Relaxed point defects in InCdAsTe (Pmc21)

Each is one defect in a periodic cell, named by the atoms that it adds and removes. Nearby atoms may have rearranged, and its site needn't be the most stable one. Unless it was free, the lattice is the bulk crystal's, which may come from another functional.

Cd in place of one As atom (As11Cd13In12Te12, charge -1), relaxed in r2SCAN+rVV10:
48
Lattice="-4.406 -8.9788 0 -8.812 8.9788 0 0 0 -12.593" pbc="T T T"
Cd -4.304 1.98 -12.501
Cd -4.407 -6.915 -12.45
Cd -8.779 2.136 -12.439
Te -8.787 -4.501 -11.127
As -4.355 -0.188 -11.055
Te -8.743 4.608 -11.119
As -8.781 0.002 -10.958
Te -4.456 -4.586 -10.87
As -13.116 0.064 -10.805
In -6.553 0.06 -9.554
In -2.198 0.019 -9.532
In -10.914 0.124 -9.412
Cd -6.596 4.257 -9.364
Cd -10.882 4.324 -9.348
Cd -6.725 -4.725 -9.213
Te -10.942 -2.277 -7.92
Te -2.153 -2.258 -7.861
Te -6.588 -2.23 -7.906
As -6.617 2.12 -7.866
As -2.27 2.046 -7.838
As -10.922 2.207 -7.818
In -4.39 -6.977 -6.491
In -4.462 1.97 -6.34
In -8.772 2.071 -6.301
Cd -8.779 -2.072 -6.15
Cd -4.382 -2.005 -6.17
Cd -8.724 6.877 -6.167
Te -4.694 -4.56 -4.989
As -13.04 0.068 -4.758
Te -4.557 4.431 -4.809
Te -8.945 4.474 -4.678
As -8.722 0.031 -4.635
As -4.32 0.041 -4.6
In -1.984 -0.236 -3.304
Cd -2.622 -4.477 -3.187
In -10.925 -0.118 -3.198
In -6.528 -0.114 -3.183
Cd -6.786 -4.353 -3.022
Cd -6.69 4.674 -2.951
Te -6.536 -6.807 -1.676
Te -10.992 2.231 -1.586
Te -6.564 2.216 -1.574
Cd -2.258 -2.267 -1.535
As -6.724 -2.189 -1.546
As -11.051 -2.134 -1.494
In -4.56 -2.4 -0.037
In -8.878 -2.029 -0.032
In -8.895 7.157 -0.007

Cd in place of one As atom (As11Cd13In12Te12, charge -3), relaxed in r2SCAN+rVV10:
48
Lattice="-4.406 -8.9788 0 -8.812 8.9788 0 0 0 -12.593" pbc="T T T"
Cd -4.463 -6.758 -12.504
Cd -8.896 2.205 -12.513
Cd -4.343 2.215 -12.49
Te -8.895 4.698 -11.198
Te -8.855 -4.372 -11.009
Te -4.513 -4.357 -11.042
As -8.827 0.084 -10.984
As -4.374 -8.847 -10.923
As -4.466 0.149 -10.902
In -6.658 0.142 -9.482
In -2.217 0.098 -9.522
In -11.002 0.164 -9.491
Cd -11.058 4.293 -9.393
Cd -6.786 4.251 -9.394
Cd -6.626 -4.795 -9.266
Te -11.002 -2.235 -7.978
Te -6.581 -2.244 -7.945
Te -2.212 -2.244 -7.916
As -2.228 2.053 -7.758
As -11.007 2.185 -7.811
As -6.596 2.167 -7.818
In -8.793 2.001 -6.396
In -4.404 -7.083 -6.315
Cd -8.799 -2.152 -6.223
In -4.431 1.884 -6.249
Cd -8.78 6.98 -6.223
Cd -4.423 -2.015 -6.129
Te -4.481 -4.588 -4.9
Te -8.674 4.432 -4.941
Te -4.347 4.407 -4.772
As -8.774 -0.025 -4.723
As -4.262 -0.041 -4.462
As -0.049 -0.049 -4.544
In -10.971 -0.249 -3.283
In -6.585 -0.163 -3.25
Cd -10.968 4.521 -3.327
Cd -6.577 4.599 -3.021
Cd -6.566 -4.338 -2.92
In -2.104 -0.78 -2.76
Te -11.048 2.088 -1.718
Te -2.213 2.132 -1.687
Te -6.621 2.185 -1.595
As -10.931 -2.224 -1.548
As -6.629 -2.131 -1.494
Cd -2.216 -3.104 -1.073
In -8.842 7.354 -0.325
In -4.351 -1.769 -0.113
In -8.802 -1.975 -0.046

Cd in place of one As atom (As11Cd13In12Te12, charge -2, atomic moments summing to 0.5 μB), relaxed in r2SCAN+rVV10:
48
Lattice="-4.406 -8.9788 0 -8.812 8.9788 0 0 0 -12.593" pbc="T T T"
Cd -4.341 2.052 -12.473
Cd -4.434 -6.864 -12.421
Cd -8.82 2.151 -12.445
Te -8.807 4.639 -11.159
Te -8.817 -4.449 -11.086
As -4.42 -0.067 -10.967
As -8.81 0.018 -10.955
Te -4.481 -4.5 -10.905
As -13.167 0.043 -10.858
In -2.217 0.045 -9.52
In -10.973 0.133 -9.45
In -6.609 0.084 -9.507
Cd -10.933 4.312 -9.359
Cd -6.685 4.263 -9.391
Cd -6.709 -4.74 -9.214
Te -10.957 -2.264 -7.935
Te -2.171 -2.258 -7.87
Te -6.571 -2.236 -7.887
As -6.615 2.145 -7.864
As -2.268 2.046 -7.811
As -10.949 2.191 -7.828
In -4.399 -7.001 -6.453
In -8.772 2.025 -6.355
In -4.465 1.941 -6.318
Cd -8.788 -2.111 -6.161
Cd -8.742 6.891 -6.182
Cd -4.373 -2.036 -6.12
Te -4.586 -4.597 -4.937
Te -8.814 4.416 -4.802
Te -4.456 4.409 -4.791
As -13.079 0.04 -4.712
As -8.715 0.009 -4.665
As -4.298 0.025 -4.56
Cd -2.387 -4.563 -3.225
In -1.989 -0.252 -3.152
In -10.91 -0.178 -3.229
In -6.53 -0.128 -3.185
Cd -6.681 -4.294 -2.99
Cd -6.636 4.636 -2.991
Te -6.569 -6.747 -1.641
Cd -2.309 -2.442 -1.585
Te -11.023 2.122 -1.595
Te -6.59 2.208 -1.574
As -11.022 -2.184 -1.53
As -6.701 -2.149 -1.5
In -8.919 7.18 -0.154
In -4.487 -2.187 -0.014
In -8.877 -2.005 -0.048

Cd in place of one In atom (As12Cd13In11Te12, charge -1), relaxed in r2SCAN+rVV10:
48
Lattice="-4.406 -8.9788 0 -8.812 8.9788 0 0 0 -12.593" pbc="T T T"
Cd -4.416 -6.886 -12.468
Cd -8.81 2.099 -12.49
Cd -4.393 2.097 -12.45
Te -8.811 -4.4 -11.102
Te -4.412 -4.446 -11.107
Te -8.813 4.56 -11.109
As -8.804 -0.001 -10.97
As -4.404 -0.007 -10.965
As -8.823 8.953 -10.973
In -11.021 0.073 -9.535
In -6.581 0.09 -9.528
In -2.23 0.093 -9.523
Cd -6.591 -4.689 -9.357
Cd -11.048 4.293 -9.369
Cd -6.613 4.296 -9.353
Te -11.012 -2.244 -7.918
Te -6.609 -2.242 -7.92
Te -2.205 -2.248 -7.923
As -11.013 2.137 -7.872
As -6.615 2.139 -7.856
As -2.201 2.142 -7.847
In -4.4 -6.945 -6.376
In -8.818 2.013 -6.384
In -4.41 1.997 -6.372
Cd -8.811 -2.098 -6.186
Cd -4.41 -2.108 -6.183
Cd -8.823 6.889 -6.196
Te -4.399 -4.55 -4.785
Te -8.799 4.427 -4.826
Te -4.407 4.419 -4.82
As -4.401 -8.961 -4.685
As -8.811 0.013 -4.677
As -4.404 -0.004 -4.66
In -11.016 -0.076 -3.231
In -6.619 -0.11 -3.208
In -2.187 -0.108 -3.212
Cd -6.635 -4.281 -3.024
Cd -2.172 -4.28 -3.036
Cd -6.608 4.669 -3.043
As -11.012 -2.133 -1.573
As -6.608 -2.136 -1.553
As -2.203 -2.139 -1.561
Te -11.016 2.246 -1.625
Te -6.592 2.239 -1.618
Te -2.203 2.239 -1.629
In -8.8 -1.999 -0.107
Cd -4.405 -2.013 -0.069
In -8.826 6.966 -0.117

In in place of one Te atom (As12Cd12In13Te11, charge +3), relaxed in r2SCAN+rVV10:
48
Lattice="-4.406 -8.9788 0 -8.812 8.9788 0 0 0 -12.593" pbc="T T T"
Cd -4.518 2.094 -12.467
Cd -8.513 2.072 -12.253
Cd -4.651 -6.879 -12.181
Te -8.797 -4.446 -11.103
Te -4.324 -4.383 -11.111
Te -8.844 4.558 -11.115
As -4.401 -0.001 -10.964
As -8.796 -0.075 -10.918
As -8.79 8.885 -10.932
In -6.578 0.038 -9.465
In -2.212 0.046 -9.504
In -10.994 0.067 -9.493
Cd -6.572 -4.688 -9.391
Cd -6.619 4.31 -9.364
Cd -10.988 4.339 -9.296
Te -6.568 -2.303 -7.902
Te -11.002 -2.248 -7.911
Te -2.174 -2.235 -7.855
As -11.012 2.146 -7.893
As -6.61 2.146 -7.88
As -2.224 2.135 -7.899
In -4.416 -7 -6.496
In -8.82 2.03 -6.44
In -4.417 2.026 -6.401
Cd -8.786 -2.105 -6.226
Cd -4.396 -2.063 -6.185
Cd -8.766 6.879 -6.183
Te -4.46 -4.628 -4.793
Te -8.785 4.416 -4.802
Te -4.427 4.431 -4.841
As -8.761 0.034 -4.725
As -4.42 0.028 -4.681
As -4.398 -8.905 -4.626
In -10.916 -0.411 -3.394
Cd -2.164 -3.951 -3.264
In -6.599 -0.1 -3.225
In -2.261 -0.102 -3.226
Cd -6.715 -4.244 -3.051
Cd -6.583 4.716 -3.053
In -3.558 -6.719 -2.565
Te -6.659 2.264 -1.683
Te -6.598 -6.714 -1.63
As -6.621 -2.124 -1.565
As -10.997 -2.153 -1.491
As -2.233 -2.091 -1.509
In -4.464 -1.982 -0.068
In -8.823 6.941 -0.089
In -8.769 -2.042 -0.042

In in place of one As atom (As11Cd12In13Te12, charge -2), relaxed in r2SCAN+rVV10:
48
Lattice="-4.406 -8.9788 0 -8.812 8.9788 0 0 0 -12.593" pbc="T T T"
Cd -4.432 -6.862 -12.46
Cd -8.826 2.128 -12.477
Cd -4.368 2.109 -12.473
Te -8.814 -4.4 -11.089
Te -4.451 -4.422 -11.05
Te -8.779 4.577 -11.103
As -8.818 0.015 -10.965
As -13.181 0.019 -10.928
As -4.455 0.025 -10.932
In -11.002 0.135 -9.49
In -6.631 0.099 -9.495
In -2.213 0.062 -9.545
Cd -11.002 4.316 -9.392
Cd -6.625 -4.729 -9.318
Cd -6.631 4.299 -9.35
Te -11.012 -2.225 -7.925
Te -6.591 -2.249 -7.919
Te -2.206 -2.249 -7.912
As -2.235 2.087 -7.858
As -10.979 2.191 -7.86
As -6.613 2.154 -7.865
In -4.403 -6.983 -6.437
In -8.791 2.019 -6.393
In -4.436 1.982 -6.375
Cd -8.805 -2.109 -6.2
Cd -8.818 6.913 -6.178
Cd -4.403 -2.069 -6.147
Te -4.456 -4.596 -4.895
Te -8.737 4.404 -4.881
Te -4.385 4.422 -4.816
As -4.382 -8.929 -4.693
As -8.791 0.007 -4.7
As -4.377 0.042 -4.645
In -10.995 -0.182 -3.256
In -6.598 -0.09 -3.239
Cd -11.014 4.456 -3.174
In -2.153 -0.123 -3.15
Cd -6.593 -4.225 -3.032
Cd -6.59 4.637 -3.04
Te -6.599 -6.654 -1.64
In -2.23 -2.384 -1.618
As -10.98 -2.193 -1.561
Te -11.022 2.095 -1.625
Te -6.599 2.227 -1.603
As -6.659 -2.089 -1.533
In -8.833 -1.985 -0.088
In -4.417 -1.965 -0.079
In -8.822 7.039 -0.124

In in place of one As atom (As11Cd12In13Te12, charge -1, atomic moments summing to 0.5 μB), loosely relaxed in r2SCAN+rVV10:
48
Lattice="-4.406 -8.9788 0 -8.812 8.9788 0 0 0 -12.593" pbc="T T T"
Cd -4.427 -6.88 -12.469
Cd -8.799 2.133 -12.461
Cd -4.353 2.08 -12.499
Te -8.803 -4.431 -11.112
Te -8.767 4.584 -11.103
Te -4.448 -4.483 -10.991
As -8.786 0.007 -10.973
As -4.388 -0.044 -11.001
As -13.147 0.045 -10.891
In -2.19 0.049 -9.54
In -10.951 0.117 -9.472
In -6.584 0.082 -9.534
Cd -10.954 4.323 -9.365
Cd -6.613 4.295 -9.357
Cd -6.668 -4.707 -9.283
Te -10.99 -2.242 -7.922
Te -6.589 -2.231 -7.921
Te -2.188 -2.244 -7.899
As -6.611 2.144 -7.883
As -2.239 2.087 -7.865
As -10.955 2.188 -7.859
In -4.392 -6.981 -6.469
In -8.784 2.043 -6.367
In -4.44 2.005 -6.385
Cd -8.796 -2.084 -6.192
Cd -4.396 -2.022 -6.169
Cd -8.792 6.905 -6.18
Te -4.528 -4.567 -4.947
Te -8.819 4.439 -4.798
Te -4.448 4.434 -4.829
As -8.769 0.022 -4.682
As -13.143 0.063 -4.724
As -4.371 0.067 -4.653
Cd -2.37 -4.536 -3.185
In -10.972 -0.148 -3.243
In -6.575 -0.073 -3.227
In -2.112 -0.099 -3.246
Cd -6.655 -4.276 -3.068
Cd -6.619 4.662 -3.017
Te -6.578 -6.694 -1.657
In -2.234 -2.298 -1.609
As -6.687 -2.129 -1.575
Te -11.005 2.144 -1.598
Te -6.589 2.237 -1.599
As -11.011 -2.161 -1.543
In -8.847 -2.004 -0.075
In -8.834 7.073 -0.05
In -4.531 -2.151 -0.038

In in place of one Cd atom (As12Cd11In13Te12, charge +1), relaxed in r2SCAN+rVV10:
48
Lattice="-4.406 -8.9788 0 -8.812 8.9788 0 0 0 -12.593" pbc="T T T"
In -4.418 -6.89 -12.494
Cd -8.802 2.102 -12.465
Cd -4.438 2.088 -12.465
Te -4.399 -4.455 -11.109
Te -8.809 -4.429 -11.113
Te -8.807 4.571 -11.111
As -8.804 -0.005 -10.972
As -4.415 -0.027 -10.973
As -8.807 8.964 -10.967
In -10.978 0.083 -9.497
In -6.612 0.067 -9.505
In -2.236 0.084 -9.508
Cd -6.64 -4.678 -9.335
Cd -10.98 4.293 -9.335
Cd -6.607 4.301 -9.348
Te -6.608 -2.251 -7.912
Te -2.202 -2.244 -7.93
As -11.013 2.138 -7.853
As -6.61 2.138 -7.865
As -2.204 2.138 -7.862
Te -6.62 6.733 -7.917
In -4.409 -6.965 -6.382
In -8.807 2.012 -6.373
In -4.411 2.022 -6.38
Cd -8.822 -2.103 -6.185
Cd -4.407 -2.089 -6.19
Cd -8.825 6.863 -6.185
Te -4.406 -4.55 -4.826
Te -8.82 4.415 -4.796
Te -4.399 4.423 -4.803
As -4.406 -8.977 -4.685
As -8.814 0.006 -4.669
As -4.405 0.016 -4.672
In -11.024 -0.106 -3.241
In -6.609 -0.065 -3.226
In -2.197 -0.096 -3.248
Cd -6.595 -4.267 -3.065
Cd -2.227 -4.283 -3.066
Cd -6.611 4.671 -3.052
Te -6.605 -6.726 -1.615
As -11.008 -2.141 -1.57
As -6.621 -2.124 -1.57
As -2.209 -2.131 -1.572
Te -11.033 2.248 -1.609
Te -6.614 2.25 -1.62
In -8.815 -2.014 -0.073
In -4.42 -2.004 -0.111
In -8.811 6.948 -0.117

Te in place of one As atom (As23Cd24In24Te25, charge +1), relaxed in r2SCAN+rVV10:
96
Lattice="0 8.9788 -12.593 0 8.9788 12.593 13.2179 8.9788 0" pbc="T T T"
As 13.213 17.987 -10.933
In 2.205 9.038 -9.485
In 10.986 18.032 -9.498
Cd 6.607 13.271 -9.35
As 2.204 11.118 -7.858
As 6.621 11.117 -7.854
Te 6.619 15.703 -7.918
Te 11.015 15.705 -7.915
In 4.413 10.966 -6.389
In 8.813 10.986 -6.361
In 13.211 19.943 -6.392
Cd 4.409 15.863 -6.213
Cd 8.814 15.858 -6.185
Cd 13.215 15.856 -6.193
Te 0.004 4.423 -4.814
Te 4.45 13.404 -4.836
Te 8.829 13.404 -4.805
Te 13.169 22.382 -4.839
As 0.002 8.976 -4.674
As 4.405 8.975 -4.674
As 8.82 17.956 -4.665
In 2.203 8.88 -3.232
In 6.601 8.899 -3.219
Cd 2.198 13.453 -3.208
In 6.628 17.909 -3.208
In 11.023 17.878 -3.22
Cd 2.203 4.686 -3.066
Cd 6.634 13.637 -3.052
Cd 11.027 13.658 -3.054
Cd 10.987 22.618 -3.05
As 2.204 6.831 -1.566
As 6.586 6.837 -1.569
Te 2.204 11.195 -1.592
Te 6.613 11.219 -1.622
Te 11.014 11.238 -1.612
Te 2.203 15.803 -1.561
As 6.671 15.813 -1.588
As 11.039 15.816 -1.57
Te 6.612 20.215 -1.613
Te 11.014 20.198 -1.621
In 0.009 6.962 -0.081
In 4.396 6.961 -0.08
In 8.766 6.966 -0.075
In 8.859 15.945 -0.075
Cd 4.428 11.045 0.102
Cd 8.811 11.071 0.102
Cd 13.204 11.082 0.106
In 4.637 15.932 0.069
Cd 13.198 20.022 0.102
Cd 4.422 20.061 0.105
Cd 8.814 20.05 0.102
In 12.992 24.912 0.069
Te 4.403 4.55 1.493
Te 0.004 4.551 1.491
Te 4.41 13.496 1.505
Te 8.823 13.529 1.477
Te 8.801 22.508 1.478
Te 13.214 22.473 1.502
As 0.002 8.958 1.634
As 4.406 8.959 1.633
As 8.806 8.973 1.621
As 8.818 17.953 1.62
As 4.416 17.986 1.659
In 2.204 9.042 3.078
In 6.609 9.044 3.076
In 6.64 18.034 3.097
In 11.015 18.024 3.075
Cd 2.202 4.298 3.246
Cd 6.641 13.271 3.249
Cd 11.017 13.27 3.24
Cd 10.982 22.252 3.25
Cd 2.202 13.272 3.26
Te 2.202 6.726 4.68
As 2.203 11.105 4.734
As 6.629 11.11 4.725
As 11.004 11.116 4.736
Te 2.204 15.696 4.684
Te 6.608 15.703 4.674
Te 11.001 15.703 4.671
As 10.997 20.089 4.725
In 4.424 11.011 6.189
In 8.813 10.986 6.231
In 13.201 19.991 6.191
Cd 4.409 15.856 6.4
Cd 8.806 15.858 6.408
Cd 13.21 15.864 6.377
Te 4.403 13.4 7.778
Te 8.794 13.403 7.789
As 4.449 8.992 7.888
As 8.804 17.955 7.928
As 13.175 17.97 7.889
In 2.203 9.099 9.214
In 10.995 17.911 9.385
Cd 6.595 13.657 9.54
Te 2.203 11.242 10.995
As 10.957 15.815 11.006

As in place of one Te atom (As25Cd24In24Te23, charge -1), relaxed in r2SCAN+rVV10:
96
Lattice="0 8.9788 -12.593 0 8.9788 12.593 13.2179 8.9788 0" pbc="T T T"
As -0.001 8.965 -10.969
In 2.201 9.052 -9.509
In 11.012 18.03 -9.515
Cd 6.608 13.278 -9.352
As 6.603 11.118 -7.86
Te 6.598 15.707 -7.914
Te 11.028 15.707 -7.909
As 2.201 11.12 -7.848
In 4.409 10.995 -6.351
In 8.81 10.991 -6.381
In 13.212 19.977 -6.349
Cd 0.012 6.904 -6.168
Cd 4.397 15.845 -6.175
Cd 8.809 15.86 -6.2
Te 0.034 13.413 -4.79
Te 4.377 13.411 -4.791
Te 8.805 13.407 -4.809
Te 13.216 13.407 -4.805
As 8.809 17.961 -4.674
As 0.033 8.992 -4.644
As 4.369 8.992 -4.643
In 6.593 8.93 -3.228
In 6.608 17.876 -3.215
In 11.026 17.908 -3.23
In 2.201 9.128 -3.085
Cd 6.594 13.642 -3.051
Cd 11.01 13.667 -3.053
Cd 11.029 22.624 -3.056
Cd 2.2 4.707 -3.042
Cd 2.208 13.452 -2.905
As 2.2 6.893 -1.602
As 6.592 6.855 -1.565
As 2.197 11.228 -1.594
Te 6.591 11.226 -1.587
Te 11.005 11.234 -1.614
As 2.201 15.763 -1.587
As 6.598 15.808 -1.556
As 11.026 15.834 -1.566
Te 6.614 20.211 -1.615
Te 11.019 20.207 -1.59
In 0.023 6.986 -0.079
In 4.376 6.984 -0.078
In 8.805 6.967 -0.086
In 0.019 15.917 -0.07
In 4.382 15.916 -0.069
In 8.814 15.945 -0.085
Cd 0.169 11.059 -0.031
Cd 4.219 11.054 -0.03
Cd 0 2.092 0.106
Cd 8.791 11.076 0.107
Cd 4.403 20.048 0.105
Cd 8.825 20.055 0.11
Te 4.407 4.551 1.482
Te 4.409 13.49 1.47
Te 8.802 13.535 1.495
Te 13.213 13.533 1.484
Te 8.818 22.516 1.495
Te 13.209 22.47 1.472
As 4.409 9.014 1.605
As 8.806 8.971 1.629
As 4.404 17.943 1.625
As 8.814 17.949 1.63
As 13.21 17.996 1.604
In 2.2 9.043 3.054
In 6.589 9.057 3.069
In 6.608 18.029 3.079
In 11.031 18.035 3.071
Cd 2.2 4.297 3.242
Cd 2.201 13.276 3.228
Cd 6.581 13.275 3.236
Cd 11.01 13.28 3.243
Cd 11.035 22.256 3.239
Te 2.2 6.729 4.679
As 2.2 11.11 4.723
As 6.601 11.118 4.737
As 11.018 11.12 4.733
Te 2.203 15.701 4.675
Te 6.59 15.704 4.681
Te 11.022 15.709 4.682
As 11.019 20.098 4.738
In 0.006 10.991 6.225
In 4.396 10.991 6.223
In 8.81 10.991 6.21
Cd 0.004 6.866 6.42
Cd 4.39 15.882 6.426
Cd 8.806 15.861 6.392
Te 4.404 13.407 7.789
Te 8.815 13.407 7.782
As 0 8.98 7.93
As 4.404 8.98 7.928
As 8.809 17.961 7.919
In 2.202 8.875 9.39
In 11.01 17.879 9.378
Cd 6.61 13.666 9.54
Te 2.202 11.229 10.969
As 11.022 15.81 11.035
